Relaxed structures from a DFT study of one He atom in hydrogenated amorphous silicon nitride (SiN:H) with 20% H (modelled as Si44N62H26)

They can include metastable forms, forms that only their symmetry keeps from distorting, and reference structures, such as a clean host or a free molecule. Many lattices were held, and may come from another functional. Learned potentials proposed many of the starting structures, and made any amorphous part.

A cell of the film with one added He (26 H, 1 He, 62 N and 44 Si atoms), relaxed in r2SCAN+rVV10:
133
Lattice="10.9457 0.0126 0.1342 0.0137 10.8447 -0.291 0.1327 -0.2902 11.6509" pbc="T T T"
N 7.634 4.165 -0.006
Si 2.061 7.415 -0.016
N 9.909 9.205 0.033
Si 4.762 0.762 0.103
N 3.557 6.458 0.219
N 4.484 4.023 0.276
N 9.448 6.446 0.354
N 6.513 6.564 0.41
H 1.941 2.798 0.544
N 0.96 3.123 0.482
Si 6.124 3.349 0.566
Si 7.948 5.661 0.816
H 8.001 0.005 0.99
Si 0.087 1.716 1.041
Si 10.169 7.871 1.123
N 5.045 8.715 1.218
N 1.188 0.363 1.294
N 0.972 7.537 1.315
Si 3.813 5.248 1.424
H 1.748 4.26 1.634
N 4.653 0.594 1.813
Si 5.868 7.336 1.822
H 3.204 2.651 1.992
N 2.407 4.792 2.237
N 5.841 3.215 2.349
Si 4.436 9.921 2.314
H 9.092 2.153 2.427
H 9.425 7.999 2.369
H 7.493 8.791 2.409
N 7.742 5.298 2.507
N 5.035 5.914 2.525
Si 4.421 2.147 2.6
N 10.092 2.065 2.62
N 2.801 9.497 2.634
Si 1.509 10.642 2.58
Si 1.617 8.169 2.813
N 6.952 8.1 2.941
H 8.58 5.013 3.013
N 0.425 9.387 3.095
Si 6.207 4.754 3.153
H 0.178 5.035 3.543
Si 1.658 5.136 3.716
N 1.272 1.174 3.859
N 1.989 6.883 3.943
N 5.215 10.116 3.865
Si 10.491 1.459 4.198
N 3.985 1.834 4.244
H 9.422 7.487 4.273
Si 6.253 8.828 4.336
N 9.332 0.138 4.471
Si 10.379 9.605 4.55
H 4.732 7.088 4.58
Si 2.355 2.116 4.886
N 2.048 3.875 4.92
N 6.245 4.681 4.906
H 2.154 7.246 4.882
Si 5.167 0.816 4.985
N 6.728 1.549 4.998
N 9.675 8.137 5.015
N 5.523 7.462 5.117
N 7.339 9.535 5.439
Si 7.935 0.33 5.517
H 8.866 4.306 5.493
Si 6.772 3.19 5.704
N 10.678 2.019 5.849
H 1.47 4.024 5.755
N 0.308 10.041 5.822
N 8.43 3.47 5.86
Si 6.338 6.184 5.932
H 3.081 9.636 5.95
Si 8.428 8.341 6.168
N 2.133 1.303 6.488
N 7.901 6.743 6.547
H 0.278 9.331 6.548
N 4.739 0.792 6.62
Si 0.497 0.78 6.712
He 0.766 7.262 6.7
Si 9.359 2.429 6.823
H 5.327 8.887 6.853
Si 3.243 0.07 6.959
H 9.937 5.241 7.025
N 8.437 0.928 7.067
N 6.083 3.186 7.333
H 2.955 6.434 7.277
N 5.59 5.924 7.445
N 8.942 9.062 7.62
Si 8.88 5.909 7.822
Si 5.257 1.813 7.937
N 5.218 8.728 7.851
H 9.875 3.068 8.024
H 1.04 5.282 8.064
Si 9.008 -0.137 8.348
Si 6.251 4.632 8.339
N 3.124 6.663 8.26
N 10.603 0.537 8.405
Si 4.789 7.166 8.389
H 8.569 8.566 8.432
H 7.774 2.406 8.511
N 3.349 -0.138 8.665
N 6.083 0.593 8.818
N 7.919 4.857 8.803
H 10.294 7.55 8.826
Si 5.018 10.129 8.8
N 4.101 2.424 9.118
Si 1.976 5.723 9.12
N 9.712 6.757 9.088
H 1.535 9.58 9.213
N 8.016 2.327 9.493
Si 2.949 1.259 9.603
N 1.364 1.933 9.603
N 8.367 10.561 9.739
Si 0.236 0.686 9.85
N 5.343 4.728 9.771
N 1.076 10.085 9.97
Si 7.161 0.983 10.081
Si 8.587 3.783 10.083
N 2.407 4.324 10.067
N 5.141 7.366 10.053
Si 4.039 3.743 10.213
N 10.353 4.187 10.249
N 1.098 6.578 10.37
Si 0.98 3.375 10.465
Si 10.404 5.951 10.476
N 5.277 9.933 10.51
Si 5.311 5.976 10.969
H 10.851 8.975 11.04
N 3.276 0.756 11.218
Si 4.635 8.534 11.207
N 2.908 8.695 11.308
Si 2.176 10.262 11.293
Si 9.164 10.357 11.292
N 10.224 0.923 11.451
N 6.238 1.517 11.458

A cell of the film with one added He (26 H, 1 He, 62 N and 44 Si atoms), relaxed in r2SCAN+rVV10:
133
Lattice="10.9457 0.0126 0.1342 0.0137 10.8447 -0.291 0.1327 -0.2902 11.6509" pbc="T T T"
N 7.628 4.163 -0.004
Si 2.06 7.412 -0.015
N 9.932 9.186 0.015
Si 4.761 0.761 0.106
N 3.555 6.454 0.217
N 4.472 4.014 0.274
N 9.444 6.44 0.355
N 6.508 6.563 0.411
H 1.94 2.803 0.54
N 0.958 3.124 0.475
Si 6.114 3.347 0.566
H 8.004 10.764 0.649
Si 7.943 5.659 0.818
Si 0.09 1.713 1.041
Si 10.174 7.863 1.119
N 5.044 8.715 1.22
N 1.19 0.36 1.298
N 0.974 7.526 1.318
Si 3.81 5.245 1.425
H 1.74 4.27 1.633
N 4.639 0.594 1.817
Si 5.864 7.334 1.823
H 3.183 2.649 2.004
N 2.401 4.796 2.239
Si 4.432 9.919 2.317
H 9.121 2.231 2.432
N 5.822 3.222 2.351
H 9.425 8.003 2.362
H 7.493 8.786 2.408
N 7.734 5.295 2.509
N 5.029 5.915 2.526
He 7.38 0.992 2.554
Si 4.406 2.148 2.603
N 10.11 2.073 2.626
N 2.8 9.485 2.639
Si 1.51 10.632 2.583
Si 1.613 8.158 2.818
N 6.951 8.098 2.942
H 8.572 5.041 3.03
N 0.423 9.379 3.096
Si 6.197 4.754 3.156
H 0.169 5.015 3.541
Si 1.647 5.127 3.72
N 1.274 1.16 3.867
N 5.217 10.117 3.865
N 1.966 6.873 3.96
Si 10.495 1.453 4.202
N 3.983 1.832 4.249
H 9.437 7.475 4.28
Si 6.253 8.826 4.336
N 9.337 0.132 4.478
H 4.709 7.104 4.606
Si 10.383 9.599 4.555
Si 2.353 2.108 4.892
N 2.042 3.866 4.921
N 6.243 4.679 4.91
H 2.05 7.235 4.912
Si 5.167 0.816 4.99
N 6.726 1.548 5.015
N 9.685 8.126 5.023
N 5.521 7.464 5.12
N 7.343 9.53 5.437
Si 7.937 0.327 5.523
H 8.866 4.308 5.504
Si 6.772 3.189 5.709
H 1.47 4.017 5.76
N 0.316 10.03 5.827
N 10.682 2.011 5.853
N 8.432 3.464 5.858
Si 6.332 6.183 5.934
H 3.087 9.632 5.952
Si 8.43 8.334 6.167
N 2.135 1.297 6.493
N 7.897 6.738 6.546
H 0.299 9.311 6.545
N 4.74 0.789 6.626
Si 0.5 0.771 6.716
Si 9.362 2.425 6.824
H 5.35 8.893 6.857
Si 3.246 0.065 6.963
H 9.935 5.242 7.024
N 8.44 0.925 7.07
N 6.082 3.188 7.337
H 2.938 6.471 7.268
N 5.584 5.925 7.447
N 8.945 9.056 7.617
Si 8.877 5.907 7.822
Si 5.258 1.813 7.94
N 5.227 8.731 7.852
H 9.874 3.066 8.025
H 1.031 5.318 8.043
Si 9.012 -0.143 8.344
Si 6.247 4.633 8.341
N 3.115 6.685 8.253
N 10.606 0.532 8.405
Si 4.786 7.172 8.387
H 8.571 8.562 8.43
H 7.781 2.397 8.514
N 3.351 -0.142 8.668
N 6.084 0.595 8.823
N 7.916 4.858 8.804
H 10.299 7.542 8.817
Si 5.021 10.13 8.803
N 4.099 2.423 9.119
Si 1.969 5.736 9.109
N 9.709 6.757 9.086
H 1.544 9.585 9.212
N 8.016 2.325 9.498
Si 2.948 1.257 9.603
N 1.363 1.933 9.601
N 8.373 10.555 9.726
N 5.339 4.729 9.773
Si 0.236 0.685 9.851
N 2.4 4.331 10.049
N 1.083 10.087 9.968
Si 7.166 0.978 10.085
Si 8.582 3.783 10.085
N 5.135 7.367 10.052
Si 4.031 3.745 10.208
N 10.35 4.187 10.246
N 1.094 6.579 10.37
Si 0.978 3.377 10.458
Si 10.4 5.951 10.475
N 5.277 9.933 10.514
Si 5.308 5.978 10.968
H 10.881 8.956 11.032
N 3.275 0.756 11.219
Si 4.633 8.534 11.209
N 2.907 8.694 11.311
Si 2.177 10.261 11.295
Si 9.175 10.33 11.273
N 10.223 0.912 11.454
N 6.243 1.511 11.466

A cell of the film with one added He (26 H, 1 He, 62 N and 44 Si atoms), relaxed in r2SCAN+rVV10:
133
Lattice="10.9457 0.0126 0.1342 0.0137 10.8447 -0.291 0.1327 -0.2902 11.6509" pbc="T T T"
N 7.644 4.169 -0.012
Si 2.065 7.417 -0.017
N 9.927 9.222 0.034
Si 4.777 0.76 0.101
N 3.555 6.457 0.226
N 4.49 4.029 0.27
N 9.444 6.463 0.332
N 6.505 6.556 0.41
H 1.962 2.816 0.54
N 0.98 3.136 0.476
Si 6.132 3.353 0.56
Si 7.95 5.667 0.807
H 8.02 0.022 0.989
Si 0.109 1.729 1.042
Si 10.175 7.88 1.114
N 5.051 8.713 1.215
N 1.205 0.372 1.296
N 0.975 7.535 1.312
Si 3.817 5.249 1.429
H 1.749 4.272 1.637
N 4.665 0.594 1.812
Si 5.87 7.333 1.822
H 3.216 2.652 1.99
N 2.412 4.794 2.245
N 5.851 3.219 2.344
Si 4.445 9.92 2.313
H 9.116 2.177 2.428
H 9.429 8.002 2.36
H 7.499 8.788 2.402
N 7.75 5.303 2.499
N 5.038 5.913 2.53
Si 4.433 2.148 2.597
N 10.115 2.074 2.622
N 2.811 9.492 2.633
Si 1.523 10.641 2.58
Si 1.621 8.165 2.812
N 6.959 8.099 2.936
H 8.59 5.03 3.008
Si 6.217 4.757 3.15
N 0.434 9.388 3.092
H 0.181 5.017 3.549
Si 1.66 5.132 3.724
N 1.289 1.172 3.862
N 5.227 10.116 3.862
N 1.975 6.881 3.955
Si 10.509 1.46 4.199
N 4 1.836 4.242
H 9.453 7.48 4.287
Si 6.266 8.828 4.332
N 9.351 0.138 4.472
H 4.723 7.106 4.605
Si 10.398 9.606 4.553
Si 2.371 2.115 4.888
N 2.061 3.874 4.925
N 6.261 4.681 4.902
H 2.065 7.248 4.904
Si 5.183 0.816 4.981
N 6.743 1.549 4.993
N 9.701 8.135 5.026
N 5.536 7.467 5.117
N 7.357 9.535 5.431
Si 7.951 0.331 5.515
H 8.884 4.3 5.483
Si 6.788 3.191 5.7
H 1.493 4.022 5.767
N 0.333 10.038 5.823
N 10.696 2.018 5.85
N 8.446 3.467 5.855
Si 6.349 6.186 5.928
H 3.103 9.636 5.945
Si 8.442 8.343 6.169
N 2.152 1.302 6.489
N 7.913 6.744 6.539
H 0.31 9.32 6.542
N 4.757 0.793 6.618
Si 0.516 0.779 6.713
Si 9.375 2.429 6.822
H 5.383 8.89 6.859
Si 3.263 0.068 6.957
H 9.947 5.233 7
N 8.451 0.929 7.065
H 2.955 6.449 7.249
N 6.1 3.189 7.33
N 5.599 5.926 7.44
N 8.952 9.07 7.618
Si 8.898 5.906 7.804
Si 5.274 1.815 7.934
N 5.243 8.73 7.853
H 9.886 3.072 8.022
H 1.045 5.308 8.041
N 3.124 6.681 8.231
Si 9.023 -0.131 8.348
Si 6.264 4.638 8.336
N 10.618 0.543 8.403
Si 4.793 7.17 8.379
H 8.627 8.555 8.437
H 7.781 2.419 8.502
N 3.366 -0.141 8.663
N 6.098 0.595 8.818
N 7.933 4.873 8.801
H 10.37 7.511 8.769
Si 5.035 10.13 8.8
N 4.115 2.424 9.113
Si 1.984 5.736 9.101
N 9.753 6.754 9.053
H 1.547 9.588 9.212
N 8.02 2.342 9.485
Si 2.964 1.258 9.599
N 1.382 1.94 9.599
N 8.392 10.584 9.738
Si 0.251 0.697 9.848
N 5.354 4.729 9.766
N 2.419 4.335 10.045
N 1.09 10.095 9.968
Si 7.176 0.993 10.078
Si 8.599 3.792 10.079
N 5.114 7.357 10.05
Si 4.048 3.745 10.202
N 10.367 4.192 10.244
N 1.11 6.584 10.361
He 7.671 8.059 10.353
Si 0.996 3.384 10.456
Si 10.417 5.958 10.462
N 5.291 9.928 10.511
Si 5.303 5.971 10.97
H 10.868 8.987 11.038
N 3.292 0.757 11.215
Si 4.635 8.533 11.205
N 2.911 8.699 11.311
Si 2.188 10.268 11.293
Si 9.185 10.377 11.293
N 10.245 0.94 11.452
N 6.251 1.52 11.455

A cell of the film with one added He (26 H, 1 He, 62 N and 44 Si atoms), relaxed in r2SCAN+rVV10:
133
Lattice="11.3956 -0.1484 0.1518 -0.1483 11.091 -0.0746 0.1514 -0.0749 10.7624" pbc="T T T"
N 1.523 4.754 0.124
N 7.647 5.658 0.214
N 1.593 10.497 0.343
Si 8.617 2.429 0.385
N 5.603 3.991 0.467
Si 3.846 7.213 0.478
N 6.023 10.242 0.46
H 2.596 10.49 0.525
N 9.83 1.221 0.556
Si 11.025 2.414 0.744
N 9.762 3.662 0.913
H 3.675 5.865 1.013
Si 6.65 6.91 0.956
N 7.219 1.719 1.089
N 0.713 7.421 1.077
Si 7.544 9.735 1.114
Si 0.725 9.269 1.244
N 10.553 9.882 1.336
Si 8.805 5.008 1.448
N 3.284 3.056 1.486
H 3.518 8.24 1.492
Si 1.703 3.866 1.597
N 7.611 8.132 1.694
N 0.709 2.429 1.886
Si 5.968 4.469 2.162
N 9.628 6.286 2.246
N 5.764 6.191 2.289
Si -0.032 6.432 2.33
N 8.067 10.766 2.442
N 7.69 4.282 2.584
N 0.619 4.845 2.557
Si 7.199 1.14 2.741
H 5.044 0.096 2.756
Si 9.766 10.362 2.814
N 5.4 1.038 2.935
Si 4.099 2.246 2.886
N 1.291 9.274 2.856
Si 8.681 7.594 2.993
He 2.936 6.475 3.113
H 1.682 10.176 3.109
Si 0.947 1.583 3.313
N 5.013 3.682 3.427
N 2.707 1.408 3.559
N 9.78 8.806 3.572
N 11.205 0.159 3.73
H 5.163 8.321 3.743
Si 5.815 6.994 3.853
N 0.19 7.052 3.894
Si 0.033 8.716 3.912
N 7.9 2.033 4.094
Si 0.14 4.188 4.104
Si 8.191 3.803 4.181
N 7.517 7.192 4.213
H 2.936 0.95 4.445
N 0.429 2.582 4.601
N 9.834 4.37 4.784
Si 5.295 4.361 5.013
N 1.438 4.918 5.001
N 4.892 6.094 5.081
H 7.846 6.779 5.084
N 7.003 4.398 5.308
Si 1.02 6.516 5.263
Si 10.852 10.895 5.348
N 9.298 0.029 5.448
N 0.241 9.469 5.442
Si 8.015 1.202 5.633
N 2.35 7.525 5.571
H 6.888 10.181 5.582
H 1.823 4.459 5.825
H 8.785 10.392 5.988
H 2.699 10.161 6.088
N 6.899 -0.032 6.161
Si 1.761 9.035 6.246
Si 0.567 2.424 6.296
H 4.989 2.465 6.336
N 4.628 3.425 6.327
Si 3.786 6.774 6.262
Si 10.164 4.916 6.468
N 0.198 0.767 6.666
N 11.211 6.337 6.68
H 1.966 2.615 6.769
N 7.802 2.439 6.908
H 4.321 0.033 6.952
Si 7.352 4.13 6.984
N 11.002 3.535 7.144
H 9.672 9.122 7.112
N 8.709 5.145 7.322
N 3.491 5.481 7.402
N 4.182 8.065 7.352
H 5.165 8.254 7.57
N 4.869 0.409 7.725
N 9.27 9.842 7.715
Si 6.287 10.87 7.728
Si 4.49 4.175 7.908
H 8.558 5.999 7.854
N 1.526 8.506 7.899
H 2.38 1.154 7.982
H 11.437 3.859 8.013
Si 0.139 7.406 7.974
Si 10.55 0.055 8.126
H 10.225 2.28 8.189
H 3.106 5.918 8.245
H 1.486 4.208 8.336
N 6.208 4.443 8.356
H 10.377 8.058 8.429
N 9.717 1.444 8.516
Si 8.131 1.946 8.523
N 6.552 9.295 8.509
N 2.494 0.485 8.738
Si 3.083 8.377 8.686
H 8.418 7.629 8.919
Si 8.248 9.1 8.889
N 7.105 0.739 9.084
Si 4.067 0.216 9.209
N 3.672 3.462 9.31
N 0.294 6.305 9.254
N 11.18 10.602 9.467
Si 1.944 3.586 9.561
N 3.999 9.606 9.575
N 8.102 3.132 9.741
H 10.817 5.685 9.65
Si 1.33 0.449 9.933
N 2.862 7.156 9.909
Si 6.938 4.359 10.004
Si 5.59 9.092 9.98
N 0.982 2.209 10.066
N 8.637 9.793 10.408
N 4.794 1.226 10.463
Si 1.421 6.386 10.509
N 5.614 7.488 10.631
Si 6.43 0.726 10.712
Si 4.412 2.908 10.798
Si 10.074 10.6 10.757

A cell of the film with one added He (26 H, 1 He, 62 N and 44 Si atoms), relaxed in r2SCAN+rVV10:
133
Lattice="11.3956 -0.1484 0.1518 -0.1483 11.091 -0.0746 0.1514 -0.0749 10.7624" pbc="T T T"
N 1.529 4.752 0.123
N 7.646 5.659 0.21
N 1.593 10.5 0.345
Si 8.622 2.43 0.377
N 5.602 3.993 0.461
Si 3.825 7.25 0.515
N 6.024 10.242 0.46
H 2.596 10.494 0.528
N 9.834 1.223 0.555
Si 11.029 2.416 0.742
N 9.767 3.666 0.904
Si 6.647 6.907 0.957
N 7.226 1.72 1.081
H 3.611 5.936 1.125
N 0.713 7.423 1.077
Si 7.544 9.734 1.114
Si 0.725 9.271 1.246
N 10.554 9.883 1.336
Si 8.807 5.008 1.443
N 3.286 3.053 1.481
H 3.51 8.317 1.491
Si 1.709 3.868 1.596
N 7.61 8.131 1.693
N 0.711 2.433 1.886
Si 5.972 4.462 2.158
N 9.63 6.285 2.244
N 5.772 6.18 2.289
Si -0.03 6.434 2.329
N 8.068 10.767 2.44
N 7.696 4.276 2.578
N 0.628 4.848 2.555
H 5.053 0.104 2.711
Si 7.203 1.143 2.734
Si 9.766 10.363 2.814
N 5.404 1.043 2.915
Si 4.102 2.245 2.879
N 1.287 9.276 2.859
Si 8.681 7.592 2.992
H 1.681 10.176 3.113
Si 0.949 1.584 3.311
N 5.016 3.678 3.424
N 2.71 1.409 3.555
N 9.778 8.806 3.57
N 11.205 0.16 3.73
H 5.173 8.306 3.712
Si 5.817 6.986 3.847
N 0.188 7.052 3.893
Si 0.03 8.715 3.914
N 7.901 2.032 4.092
Si 0.147 4.188 4.102
Si 8.194 3.801 4.177
N 7.519 7.188 4.213
H 2.935 0.962 4.448
N 0.435 2.582 4.6
He 4.351 10.203 4.658
N 9.839 4.368 4.78
Si 5.295 4.359 5.008
N 1.449 4.919 4.995
N 4.886 6.092 5.073
H 7.849 6.772 5.082
N 7.003 4.399 5.303
Si 1.028 6.516 5.257
Si 10.852 10.895 5.347
N 9.298 0.028 5.446
N 0.233 9.466 5.445
Si 8.016 1.201 5.631
N 2.352 7.535 5.563
H 6.895 10.18 5.584
H 1.832 4.46 5.82
H 8.787 10.392 5.988
H 2.658 10.179 6.147
N 6.905 -0.035 6.164
Si 0.57 2.422 6.295
H 4.99 2.465 6.334
N 4.628 3.424 6.324
Si 3.785 6.776 6.257
Si 1.748 9.033 6.258
Si 10.168 4.914 6.463
N 0.198 0.766 6.666
N 11.219 6.33 6.677
H 1.968 2.611 6.77
N 7.802 2.439 6.904
H 4.319 0.024 6.953
Si 7.353 4.132 6.979
N 11.004 3.533 7.142
H 9.673 9.119 7.113
N 8.711 5.146 7.315
N 3.49 5.482 7.397
N 4.181 8.062 7.353
H 5.164 8.249 7.574
N 4.869 0.403 7.723
N 9.271 9.839 7.716
Si 6.288 10.865 7.729
H 8.563 5.999 7.849
Si 4.491 4.176 7.904
N 1.523 8.488 7.906
H 2.381 1.151 7.982
H 11.439 3.858 8.01
Si 0.137 7.392 7.976
Si 10.55 0.054 8.126
H 10.226 2.279 8.187
H 3.105 5.916 8.241
H 1.488 4.208 8.334
N 6.209 4.445 8.351
H 10.372 8.043 8.424
N 9.717 1.443 8.514
Si 8.131 1.946 8.518
N 6.551 9.291 8.514
N 2.494 0.484 8.739
Si 3.083 8.37 8.691
H 8.418 7.627 8.924
Si 8.249 9.098 8.892
N 7.106 0.738 9.081
Si 4.067 0.213 9.208
N 3.674 3.46 9.305
N 0.294 6.295 9.259
N 11.181 10.602 9.467
Si 1.947 3.585 9.558
N 3.998 9.604 9.575
N 8.102 3.134 9.735
H 10.822 5.665 9.655
Si 1.331 0.449 9.933
N 2.864 7.158 9.924
Si 6.938 4.36 9.999
Si 5.587 9.089 9.984
N 0.984 2.209 10.064
N 8.638 9.794 10.409
N 4.796 1.225 10.459
Si 1.422 6.384 10.513
Si 6.433 0.725 10.709
N 5.597 7.489 10.651
Si 4.413 2.907 10.793
Si 10.075 10.601 10.757

A cell of the film with one added He (26 H, 1 He, 62 N and 44 Si atoms), relaxed in r2SCAN+rVV10:
133
Lattice="11.3956 -0.1484 0.1518 -0.1483 11.091 -0.0746 0.1514 -0.0749 10.7624" pbc="T T T"
N 1.527 4.753 0.122
N 7.643 5.659 0.212
N 1.591 10.502 0.345
Si 8.618 2.43 0.387
N 5.599 3.993 0.464
Si 3.823 7.25 0.511
N 6.019 10.244 0.466
H 2.593 10.499 0.531
N 9.831 1.224 0.557
Si 11.026 2.417 0.743
N 9.763 3.664 0.911
Si 6.643 6.908 0.956
N 7.219 1.72 1.091
H 3.609 5.933 1.116
N 0.711 7.423 1.075
Si 7.54 9.736 1.117
Si 0.723 9.271 1.244
N 10.551 9.883 1.336
Si 8.804 5.008 1.446
N 3.285 3.054 1.485
H 3.507 8.314 1.491
Si 1.707 3.867 1.595
N 7.608 8.131 1.69
N 0.71 2.431 1.886
Si 5.968 4.465 2.161
N 9.63 6.285 2.242
N 5.763 6.185 2.287
Si -0.031 6.432 2.328
N 8.065 10.765 2.444
N 7.692 4.279 2.582
N 0.625 4.847 2.554
Si 7.198 1.138 2.742
H 5.046 0.091 2.75
Si 9.764 10.361 2.814
N 5.4 1.033 2.934
Si 4.1 2.241 2.883
N 1.286 9.275 2.856
Si 8.68 7.592 2.986
H 1.682 10.174 3.111
Si 0.948 1.579 3.309
N 5.017 3.675 3.426
N 2.708 1.399 3.552
N 9.777 8.804 3.569
N 11.202 0.158 3.73
H 5.171 8.321 3.739
Si 5.813 6.99 3.847
N 0.189 7.05 3.891
Si 0.03 8.713 3.911
N 7.899 2.03 4.096
Si 0.147 4.184 4.1
Si 8.192 3.8 4.18
N 7.518 7.183 4.203
H 2.938 0.935 4.435
N 0.437 2.578 4.598
N 9.839 4.363 4.782
Si 5.295 4.358 5.01
N 1.45 4.915 4.992
N 4.883 6.09 5.068
H 7.857 6.746 5.057
N 7.005 4.4 5.309
Si 1.028 6.511 5.254
Si 10.85 10.891 5.347
N 9.295 0.022 5.448
N 0.238 9.464 5.442
Si 8.014 1.196 5.634
N 2.353 7.526 5.56
H 6.884 10.175 5.587
H 1.832 4.455 5.817
H 8.784 10.386 5.989
H 2.694 10.161 6.088
N 6.898 -0.038 6.166
Si 1.76 9.032 6.243
Si 0.576 2.416 6.293
H 4.987 2.463 6.334
N 4.628 3.424 6.325
Si 3.786 6.774 6.257
Si 10.173 4.905 6.465
N 0.197 0.762 6.665
N 11.222 6.325 6.674
H 1.976 2.601 6.765
N 7.8 2.432 6.908
He 6.842 7.146 6.912
H 4.321 0.035 6.953
Si 7.357 4.124 6.984
N 11.014 3.526 7.14
H 9.67 9.119 7.12
N 8.721 5.127 7.324
N 3.499 5.485 7.403
N 4.177 8.067 7.351
H 5.155 8.266 7.577
N 4.868 0.412 7.727
N 9.266 9.841 7.72
Si 6.284 10.871 7.734
Si 4.494 4.173 7.906
H 8.587 5.967 7.881
N 1.524 8.498 7.895
H 2.38 1.155 7.982
H 11.447 3.85 8.009
Si 0.139 7.396 7.968
Si 10.548 0.054 8.126
H 10.226 2.279 8.18
H 3.121 5.923 8.248
H 1.491 4.21 8.332
N 6.212 4.44 8.354
H 10.369 8.042 8.414
N 9.719 1.445 8.514
Si 8.132 1.946 8.524
N 6.546 9.301 8.522
N 2.491 0.484 8.737
Si 3.08 8.376 8.688
H 8.415 7.635 8.931
Si 8.244 9.105 8.897
N 7.104 0.742 9.087
Si 4.064 0.217 9.21
N 3.674 3.46 9.307
N 0.295 6.302 9.254
N 11.178 10.602 9.468
Si 1.946 3.586 9.558
H 10.822 5.675 9.648
N 3.994 9.608 9.575
N 8.103 3.132 9.743
Si 1.328 0.45 9.933
N 2.861 7.162 9.921
Si 6.937 4.357 10.003
Si 5.583 9.094 9.988
N 0.982 2.211 10.064
N 8.634 9.801 10.413
N 4.792 1.226 10.463
Si 1.421 6.386 10.51
N 5.595 7.491 10.649
Si 6.429 0.727 10.714
Si 4.411 2.908 10.796
Si 10.073 10.602 10.758

A cell of the film with one added He (26 H, 1 He, 62 N and 44 Si atoms), relaxed in r2SCAN+rVV10:
133
Lattice="11.3956 -0.1484 0.1518 -0.1483 11.091 -0.0746 0.1514 -0.0749 10.7624" pbc="T T T"
Si 4.26 2.983 0.036
N 1.531 4.749 0.122
N 7.642 5.659 0.219
N 1.59 10.499 0.343
Si 8.617 2.432 0.387
N 5.598 3.996 0.467
Si 3.827 7.256 0.517
N 6.019 10.244 0.465
H 2.592 10.494 0.528
N 9.829 1.226 0.559
Si 11.026 2.417 0.745
N 9.763 3.666 0.913
Si 6.645 6.911 0.962
N 7.218 1.721 1.09
H 3.609 5.941 1.126
N 0.708 7.418 1.068
Si 7.54 9.737 1.116
Si 0.721 9.27 1.24
N 10.548 9.882 1.334
N 3.285 3.052 1.487
Si 8.802 5.008 1.453
H 3.511 8.322 1.495
Si 1.708 3.866 1.597
N 7.612 8.134 1.696
N 0.71 2.431 1.887
Si 5.967 4.467 2.164
N 5.767 6.188 2.296
N 9.626 6.28 2.261
Si -0.032 6.432 2.326
N 8.066 10.767 2.444
N 7.689 4.277 2.584
N 0.624 4.846 2.552
Si 7.198 1.14 2.742
H 5.047 0.092 2.754
Si 9.764 10.361 2.815
N 5.4 1.035 2.936
Si 4.1 2.242 2.886
N 1.287 9.276 2.851
Si 8.678 7.593 2.999
H 1.683 10.176 3.103
Si 0.947 1.58 3.311
N 5.014 3.677 3.427
N 2.707 1.402 3.556
N 9.78 8.805 3.574
N 11.203 0.158 3.73
H 5.16 8.321 3.745
Si 5.811 6.994 3.856
N 0.196 7.053 3.887
Si 0.034 8.716 3.91
N 7.9 2.032 4.096
Si 0.145 4.185 4.099
Si 8.192 3.801 4.181
N 7.513 7.196 4.219
H 2.936 0.94 4.441
N 0.431 2.579 4.598
N 9.838 4.366 4.78
Si 5.296 4.357 5.012
N 1.451 4.913 4.988
N 4.888 6.09 5.077
H 7.842 6.78 5.088
Si 1.033 6.512 5.249
N 7.004 4.399 5.308
Si 10.852 10.893 5.348
N 9.297 0.026 5.448
N 0.245 9.467 5.441
Si 8.016 1.202 5.634
N 2.358 7.525 5.559
H 6.885 10.182 5.585
H 1.833 4.455 5.814
H 8.785 10.39 5.989
H 2.704 10.159 6.085
N 6.898 -0.031 6.164
Si 1.767 9.033 6.241
Si 0.57 2.421 6.293
H 4.989 2.463 6.338
N 4.63 3.423 6.328
Si 3.787 6.771 6.261
Si 10.169 4.914 6.46
N 0.196 0.766 6.666
N 11.221 6.33 6.665
H 1.969 2.609 6.763
N 7.803 2.44 6.909
H 4.316 0.038 6.952
Si 7.355 4.133 6.984
N 11.006 3.534 7.14
H 9.675 9.118 7.121
N 8.715 5.146 7.318
N 3.49 5.479 7.401
N 4.187 8.059 7.354
H 5.17 8.249 7.571
N 4.865 0.415 7.724
N 9.27 9.843 7.717
Si 6.281 10.874 7.73
H 8.566 6.002 7.847
Si 4.492 4.174 7.908
N 1.534 8.499 7.893
H 2.377 1.153 7.981
H 11.446 3.858 8.006
Si 0.153 7.392 7.96
Si 10.548 0.057 8.126
H 10.225 2.281 8.186
H 3.103 5.914 8.244
H 1.494 4.191 8.328
N 6.21 4.446 8.355
H 10.384 8.036 8.417
N 9.717 1.446 8.517
Si 8.13 1.949 8.524
N 6.544 9.3 8.513
N 2.49 0.484 8.737
Si 3.089 8.374 8.688
H 8.406 7.64 8.909
Si 8.24 9.11 8.889
N 7.101 0.743 9.084
Si 4.064 0.218 9.209
N 0.334 6.281 9.227
N 3.676 3.458 9.309
N 11.176 10.601 9.468
Si 1.948 3.58 9.558
H 10.875 5.618 9.599
N 3.997 9.609 9.574
N 8.1 3.135 9.743
Si 1.327 0.448 9.933
N 2.869 7.165 9.925
Si 6.936 4.362 10.005
Si 5.585 9.094 9.986
N 0.981 2.207 10.067
N 8.627 9.81 10.407
N 4.792 1.226 10.464
Si 1.432 6.381 10.507
Si 6.429 0.726 10.713
N 5.598 7.494 10.653
He 9.867 7.487 10.686
Si 10.069 10.605 10.757
